Relaxed crystal structures

GeTe2 (Ibam), relaxed in r2SCAN+rVV10:
{"group": "Ibam", "cell": {"a": 9.313, "b": 6.77, "c": 6.578}, "sites": [["Ge", "4a", 0, 0, 0.25], ["Te", "8j", 0.1397, 0.2285, 0]]}

Cu2Te (P-3m1), relaxed in r2SCAN+rVV10:
{"group": "P-3m1", "cell": {"a": 4.204, "c": 7.323}, "sites": [["Cu", "2c", 0, 0, 0.1723], ["Cu", "2d", "2/3", "1/3", 0.0675], ["Te", "2d", "1/3", "2/3", 0.2907]]}

Ge3Te2 (P-3m1), relaxed in r2SCAN+rVV10:
{"group": "P-3m1", "cell": {"a": 4.193, "c": 9.228}, "sites": [["Ge", "1a", 0, 0, 0], ["Ge", "2d", "1/3", "2/3", 0.4621], ["Te", "2d", "1/3", "2/3", 0.1795]]}

CdTe2 (R-3m), relaxed in r2SCAN+rVV10:
{"group": "R-3m", "cell": {"a": 4.561, "c": 17.003}, "sites": [["Cd", "3a", 0, 0, 0], ["Te", "6c", 0, 0, 0.4184]]}

Cd11Ge2Te11 (Pmm2), relaxed in r2SCAN+rVV10:
{"group": "Pmm2", "cell": {"a": 4.519, "b": 13.793, "c": 12.926}, "sites": [["Ge", "1a", 0, 0, 0.014], ["Ge", "1c", 0.5, 0, 0.1097], ["Cd", "2g", 0, 0.3356, -0.0052], ["Te", "2h", 0.5, 0.3368, 0.1211], ["Cd", "2h", 0.5, 0.1556, 0.2235], ["Cd", "1d", 0.5, 0.5, 0.2507], ["Te", "2g", 0, 0.1657, 0.3574], ["Te", "1b", 0, 0.5, 0.3796], ["Cd", "1a", 0, 0, 0.4821], ["Cd", "2g", 0, 0.3246, 0.4923], ["Te", "1c", 0.5, 0, 0.6137], ["Te", "2h", 0.5, 0.3257, 0.6238], ["Cd", "2h", 0.5, 0.158, 0.7486], ["Cd", "1d", 0.5, 0.5, 0.7365], ["Te", "2g", 0, 0.1548, 0.8816], ["Te", "1b", 0, 0.5, 0.8652]]}

CdGeTe2 (Pnma), relaxed in r2SCAN+rVV10:
{"group": "Pnma", "cell": {"a": 6.887, "b": 4.395, "c": 16.713}, "sites": [["Cd", "4c", 0.7461, 0.75, 0.1736], ["Ge", "4c", 0.2346, 0.25, 0.0591], ["Te", "4c", 0.6266, 0.25, 0.0806], ["Te", "4c", 0.1565, 0.75, 0.1621]]}

Cd17Ge2Te17 (Pmm2), relaxed in r2SCAN+rVV10:
{"group": "Pmm2", "cell": {"a": 4.551, "b": 13.811, "c": 19.437}, "sites": [["Ge", "1a", 0, 0, 0.0098], ["Ge", "1c", 0.5, 0, 0.0732], ["Cd", "2g", 0, 0.3343, 0.9965], ["Te", "2h", 0.5, 0.3346, 0.079], ["Cd", "2h", 0.5, 0.1552, 0.1499], ["Cd", "1d", 0.5, 0.5, 0.1625], ["Te", "2g", 0, 0.1656, 0.238], ["Te", "1b", 0, 0.5, 0.2463], ["Cd", "1a", 0, 0, 0.3218], ["Cd", "2g", 0, 0.3285, 0.3248], ["Te", "1c", 0.5, 0, 0.4082], ["Te", "2h", 0.5, 0.3334, 0.4108], ["Cd", "2h", 0.5, 0.1654, 0.492], ["Cd", "1d", 0.5, 0.5, 0.495], ["Te", "2g", 0, 0.167, 0.5777], ["Te", "1b", 0, 0.5, 0.582], ["Cd", "1a", 0, 0, 0.6595], ["Cd", "2g", 0, 0.3308, 0.6636], ["Te", "1c", 0.5, 0, 0.745], ["Te", "2h", 0.5, 0.3278, 0.75], ["Cd", "2h", 0.5, 0.1599, 0.8335], ["Cd", "1d", 0.5, 0.5, 0.8273], ["Te", "2g", 0, 0.1544, 0.9207], ["Te", "1b", 0, 0.5, 0.9114]]}

CdGeTe2 (R3m), relaxed in r2SCAN+rVV10:
{"group": "R3m", "cell": {"a": 4.3, "c": 24.695}, "sites": [["Cd", "3a", 0, 0, 0], ["Ge", "3a", 0, 0, 0.1087], ["Te", "3a", 0, 0, 0.2879], ["Te", "3a", 0, 0, 0.4958]]}
